Relaxed structures: P63mc BeO(10-10) on Pm-3m Mg3NF3(100)

3 cells of BeO(10-10) on 2 of Mg3NF3(100), with [0001] along [010]; the film is strained by +3.7% and −4.2% in the plane and −0.1% along its normal. The learned potential PET-MAD placed the film on the substrate, for up to three pairs of terminations. DFT then relaxed up to 6 Å on each side of the interface, with the rest of the substrate held and the rest of the film rigid, and the same atoms of each slab alone.

The interface (42 Be, 30 F, 30 Mg, 10 N and 42 O atoms), relaxed in r2SCAN+rVV10:
154
Lattice="4.1812 0 0 0 8.3625 0 0 0 50.4" pbc="T T F"
F 4.176 2.088 7.421
F 2.084 4.179 7.42
F 4.176 6.27 7.421
F 2.084 8.361 7.42
Mg 2.087 2.087 7.489
Mg 2.087 6.268 7.489
N 2.087 2.088 9.543
Mg 4.178 2.087 9.517
Mg 2.085 4.179 9.515
N 2.087 6.269 9.543
Mg 4.178 6.269 9.517
Mg 2.085 8.36 9.515
F 4.178 4.179 9.554
F 4.178 8.361 9.554
Mg 2.089 2.089 11.633
F 4.179 2.089 11.634
F 2.087 4.18 11.635
Mg 2.089 6.271 11.633
F 4.179 6.271 11.634
F 2.087 8.361 11.635
F 0 0 13.73
Mg 2.091 0 13.73
Mg 0 2.091 13.73
N 2.091 2.091 13.73
F 0 4.181 13.73
Mg 2.091 4.181 13.73
Mg 0 6.272 13.73
N 2.091 6.272 13.73
F 2.091 0 15.82
F 0 2.091 15.82
Mg 2.091 2.091 15.82
F 2.091 4.181 15.82
F 0 6.272 15.82
Mg 2.091 6.272 15.82
F 0 0 17.911
Mg 2.091 0 17.911
Mg 0 2.091 17.911
N 2.091 2.091 17.911
F 0 4.181 17.911
Mg 2.091 4.181 17.911
Mg 0 6.272 17.911
N 2.091 6.272 17.911
F 2.091 0 20.002
F 0 2.091 20.002
Mg 2.091 2.091 20.002
F 2.091 4.181 20.002
F 0 6.272 20.002
Mg 2.091 6.272 20.002
F 0.002 0.001 22.079
Mg 2.092 0.001 22.08
Mg 0.001 2.091 22.112
N 2.092 2.093 22.101
F 0 4.182 22.091
Mg 2.091 4.183 22.086
Mg 0.001 6.273 22.113
N 2.092 6.271 22.101
F 2.098 0.002 24.158
F 0.003 2.08 24.2
Mg 2.094 2.092 24.202
F 2.076 4.184 24.187
F 0.003 6.287 24.201
Mg 2.094 6.276 24.203
F 4.149 4.184 25.949
F 0.009 0.004 26.021
Mg 2.124 0.004 26.145
Mg 2.058 4.184 26.186
N 2.102 2.059 26.401
Mg 4.181 2.07 26.419
Mg 0 6.298 26.424
N 2.103 6.31 26.403
Be 1.859 1.598 28.164
Be 1.859 6.782 28.168
O 0.277 1.473 28.359
O 0.277 6.907 28.36
O 0.335 4.192 28.481
O 2.364 0.009 28.835
Be 1.778 4.191 28.867
Be 3.986 0.009 28.967
Be 3.999 2.793 29.145
Be 3.998 5.589 29.146
O 2.394 2.812 29.166
O 2.393 5.57 29.169
Be 1.889 0.01 30.529
O 0.279 0.009 30.61
Be 1.898 2.75 30.732
O 0.295 2.789 30.726
O 0.294 5.593 30.727
Be 1.897 5.633 30.734
O 2.38 1.367 31.404
Be 3.995 1.375 31.42
O 2.379 4.192 31.436
O 2.38 7.017 31.404
Be 3.994 7.007 31.42
Be 3.993 4.191 31.454
O 0.29 1.403 33.002
Be 1.898 1.406 32.987
O 0.29 4.191 33.002
Be 1.898 4.194 32.987
O 0.29 6.979 33.002
Be 1.898 6.981 32.987
O 2.381 0.01 33.747
O 2.381 2.798 33.747
O 2.381 5.585 33.747
Be 3.989 0.013 33.761
Be 3.989 2.8 33.761
Be 3.989 5.588 33.761
O 0.29 0.01 35.328
Be 1.898 0.013 35.313
O 0.29 2.797 35.328
Be 1.898 2.8 35.313
O 0.29 5.585 35.328
Be 1.898 5.588 35.313
O 2.381 1.404 36.073
Be 3.989 1.406 36.087
O 2.381 4.191 36.073
Be 3.989 4.194 36.087
O 2.381 6.979 36.073
Be 3.989 6.981 36.087
Be 1.898 1.406 37.64
Be 1.898 4.194 37.64
Be 1.898 6.981 37.64
O 0.29 1.403 37.654
O 0.29 4.191 37.654
O 0.29 6.979 37.654
O 2.381 0.01 38.399
Be 3.989 0.013 38.413
O 2.381 2.798 38.399
Be 3.989 2.8 38.413
O 2.381 5.585 38.399
Be 3.989 5.588 38.413
O 0.294 0.011 39.978
Be 1.91 0.011 39.974
O 0.294 2.799 39.978
Be 1.91 2.799 39.974
O 0.294 5.586 39.978
Be 1.91 5.586 39.974
O 2.384 1.405 40.712
Be 3.982 1.405 40.69
O 2.384 4.192 40.712
Be 3.982 4.193 40.69
O 2.384 6.98 40.712
Be 3.982 6.98 40.69
O 0.294 1.405 42.311
O 0.294 4.193 42.311
O 0.294 6.98 42.311
Be 1.914 1.406 42.377
Be 1.914 4.194 42.377
Be 1.914 6.981 42.377
Be 3.874 0.012 42.784
Be 3.874 2.799 42.784
Be 3.874 5.587 42.784
O 2.396 0.012 43.009
O 2.396 2.8 43.009
O 2.396 5.587 43.009

The strained slab of P63mc BeO(10-10) alone (42 Be and 42 O atoms), relaxed in r2SCAN+rVV10:
84
Lattice="4.1812 0 0 0 8.3625 0 0 0 28" pbc="T T F"
O 0.306 1.408 6.681
O 0.306 4.195 6.681
O 0.306 6.983 6.681
Be 1.782 1.408 6.898
Be 1.782 4.196 6.898
Be 1.782 6.983 6.898
Be 4.004 0.014 7.305
Be 4.004 2.802 7.305
Be 4.004 5.589 7.305
O 2.383 0.014 7.378
O 2.383 2.802 7.378
O 2.383 5.589 7.378
O 0.294 0.014 8.983
Be 1.893 0.014 9.002
O 0.293 2.801 8.983
Be 1.892 2.802 9.002
O 0.294 5.589 8.983
Be 1.893 5.589 9.002
O 2.384 1.408 9.718
Be 4.003 1.407 9.72
O 2.384 4.195 9.718
Be 4.003 4.195 9.72
O 2.384 6.983 9.718
Be 4.003 6.982 9.72
O 0.291 1.406 11.301
Be 1.9 1.409 11.287
O 0.291 4.194 11.301
Be 1.9 4.197 11.287
O 0.291 6.981 11.301
Be 1.9 6.984 11.287
O 2.382 0.013 12.046
O 2.382 2.8 12.046
O 2.382 5.588 12.046
Be 3.99 0.015 12.06
Be 3.99 2.803 12.06
Be 3.99 5.59 12.06
O 0.291 0.012 13.627
Be 1.9 0.015 13.613
O 0.291 2.8 13.627
Be 1.9 2.803 13.613
O 0.291 5.587 13.627
Be 1.9 5.59 13.613
O 2.382 1.407 14.372
Be 3.99 1.409 14.386
O 2.382 4.194 14.372
Be 3.99 4.197 14.386
O 2.382 6.982 14.372
Be 3.99 6.984 14.386
Be 1.9 1.409 15.939
Be 1.9 4.197 15.939
Be 1.9 6.984 15.939
O 0.291 1.406 15.953
O 0.291 4.194 15.953
O 0.291 6.981 15.953
O 2.382 0.013 16.699
Be 3.99 0.015 16.712
O 2.382 2.8 16.699
Be 3.99 2.803 16.712
O 2.382 5.588 16.699
Be 3.99 5.59 16.712
O 0.296 0.014 18.277
Be 1.912 0.014 18.274
O 0.296 2.801 18.277
Be 1.912 2.801 18.274
O 0.296 5.589 18.277
Be 1.912 5.589 18.274
O 2.386 1.408 19.012
Be 3.983 1.408 18.99
O 2.386 4.195 19.012
Be 3.983 4.196 18.99
O 2.386 6.982 19.012
Be 3.983 6.983 18.99
O 0.296 1.408 20.61
O 0.296 4.195 20.61
O 0.296 6.983 20.61
Be 1.916 1.409 20.676
Be 1.916 4.196 20.676
Be 1.916 6.984 20.676
Be 3.876 0.015 21.083
Be 3.876 2.802 21.083
Be 3.876 5.59 21.083
O 2.398 0.015 21.308
O 2.398 2.802 21.308
O 2.398 5.59 21.308

The interface (42 Be, 30 F, 30 Mg, 10 N and 42 O atoms), relaxed in r2SCAN+rVV10:
154
Lattice="4.1812 0 0 0 8.3625 0 0 0 50.4" pbc="T T F"
F 4.177 4.178 7.297
F 4.177 8.36 7.297
N 2.085 2.088 7.546
Mg 4.176 2.087 7.507
Mg 2.086 4.178 7.508
N 2.085 6.269 7.546
Mg 4.176 6.269 7.507
Mg 2.086 8.359 7.508
Mg 2.087 2.088 9.638
F 4.178 2.087 9.644
F 2.086 4.179 9.645
Mg 2.087 6.269 9.638
F 4.178 6.269 9.644
F 2.086 8.36 9.645
N 2.09 2.09 11.746
Mg 4.18 2.089 11.739
Mg 2.091 4.18 11.738
N 2.09 6.271 11.746
Mg 4.18 6.27 11.739
Mg 2.091 8.361 11.738
F 0 0 11.751
F 0 4.181 11.751
F 2.091 0 13.841
F 0 2.091 13.841
Mg 2.091 2.091 13.841
F 2.091 4.181 13.841
F 0 6.272 13.841
Mg 2.091 6.272 13.841
F 0 0 15.932
Mg 2.091 0 15.932
Mg 0 2.091 15.932
N 2.091 2.091 15.932
F 0 4.181 15.932
Mg 2.091 4.181 15.932
Mg 0 6.272 15.932
N 2.091 6.272 15.932
F 2.091 0 18.023
F 0 2.091 18.023
Mg 2.091 2.091 18.023
F 2.091 4.181 18.023
F 0 6.272 18.023
Mg 2.091 6.272 18.023
F 0 0 20.113
Mg 2.091 0 20.113
Mg 0 2.091 20.113
N 2.091 2.091 20.113
F 0 4.181 20.113
Mg 2.091 4.181 20.113
Mg 0 6.272 20.113
N 2.091 6.272 20.113
F 2.091 0 22.204
F 0.001 2.095 22.211
Mg 2.092 2.098 22.215
F 2.086 4.182 22.21
F 0.001 6.268 22.212
Mg 2.092 6.266 22.215
F 0.001 0.001 24.252
Mg 2.091 0.001 24.305
Mg 0 2.085 24.275
N 2.092 2.09 24.332
Mg 2.079 4.182 24.342
F 4.165 4.182 24.29
Mg 0 6.279 24.276
N 2.092 6.274 24.334
F 2.087 0.002 26.245
F 1.964 4.181 26.267
Mg 2.077 2.022 26.491
Mg 2.077 6.345 26.492
F 0.044 1.875 26.809
F 0.044 6.493 26.809
O 2.346 1.464 28.472
Be 3.918 1.453 28.466
O 2.346 6.909 28.473
Be 3.918 6.92 28.468
O 2.397 4.187 28.685
Be 3.879 4.187 28.836
O 0.248 0.005 29.095
Be 1.874 0.005 29.114
O 0.277 2.787 29.269
Be 1.891 2.804 29.281
O 0.277 5.586 29.27
Be 1.891 5.569 29.282
Be 3.958 0.005 30.749
O 2.349 0.005 30.759
O 2.359 2.774 30.868
Be 3.962 2.766 30.852
O 2.359 5.598 30.869
Be 3.962 5.607 30.852
O 0.265 1.375 31.552
Be 1.88 1.378 31.566
O 0.265 4.187 31.567
Be 1.881 4.186 31.588
O 0.265 6.999 31.553
Be 1.88 6.994 31.567
O 2.355 1.398 33.144
Be 3.964 1.401 33.13
O 2.355 4.186 33.144
Be 3.964 4.189 33.13
O 2.355 6.973 33.144
Be 3.964 6.976 33.13
O 0.265 0.005 33.889
Be 1.873 0.007 33.903
O 0.265 2.792 33.889
Be 1.873 2.795 33.903
O 0.265 5.58 33.889
Be 1.873 5.582 33.903
O 2.355 0.004 35.47
Be 3.964 0.007 35.456
O 2.355 2.792 35.47
Be 3.964 2.795 35.456
O 2.355 5.579 35.47
Be 3.964 5.582 35.456
O 0.265 1.399 36.216
Be 1.873 1.401 36.229
O 0.265 4.186 36.216
Be 1.873 4.189 36.229
O 0.265 6.973 36.216
Be 1.873 6.976 36.229
O 2.355 1.398 37.796
Be 3.964 1.401 37.782
O 2.355 4.186 37.796
Be 3.964 4.189 37.782
O 2.355 6.973 37.796
Be 3.964 6.976 37.782
O 0.265 0.005 38.542
O 0.265 2.792 38.542
O 0.265 5.58 38.542
Be 1.873 0.007 38.555
Be 1.873 2.795 38.555
Be 1.873 5.582 38.555
O 2.36 0.006 40.12
Be 3.975 0.006 40.117
O 2.36 2.793 40.12
Be 3.975 2.793 40.117
O 2.36 5.581 40.12
Be 3.975 5.581 40.117
Be 1.866 1.4 40.833
Be 1.866 4.188 40.833
Be 1.866 6.975 40.833
O 0.269 1.399 40.855
O 0.269 4.187 40.855
O 0.269 6.974 40.855
O 2.36 1.4 42.453
Be 3.98 1.401 42.52
O 2.36 4.187 42.453
Be 3.98 4.188 42.52
O 2.36 6.975 42.453
Be 3.98 6.976 42.52
Be 1.758 0.006 42.926
Be 1.758 2.794 42.926
Be 1.758 5.581 42.926
O 0.281 0.007 43.151
O 0.281 2.794 43.151
O 0.281 5.582 43.151
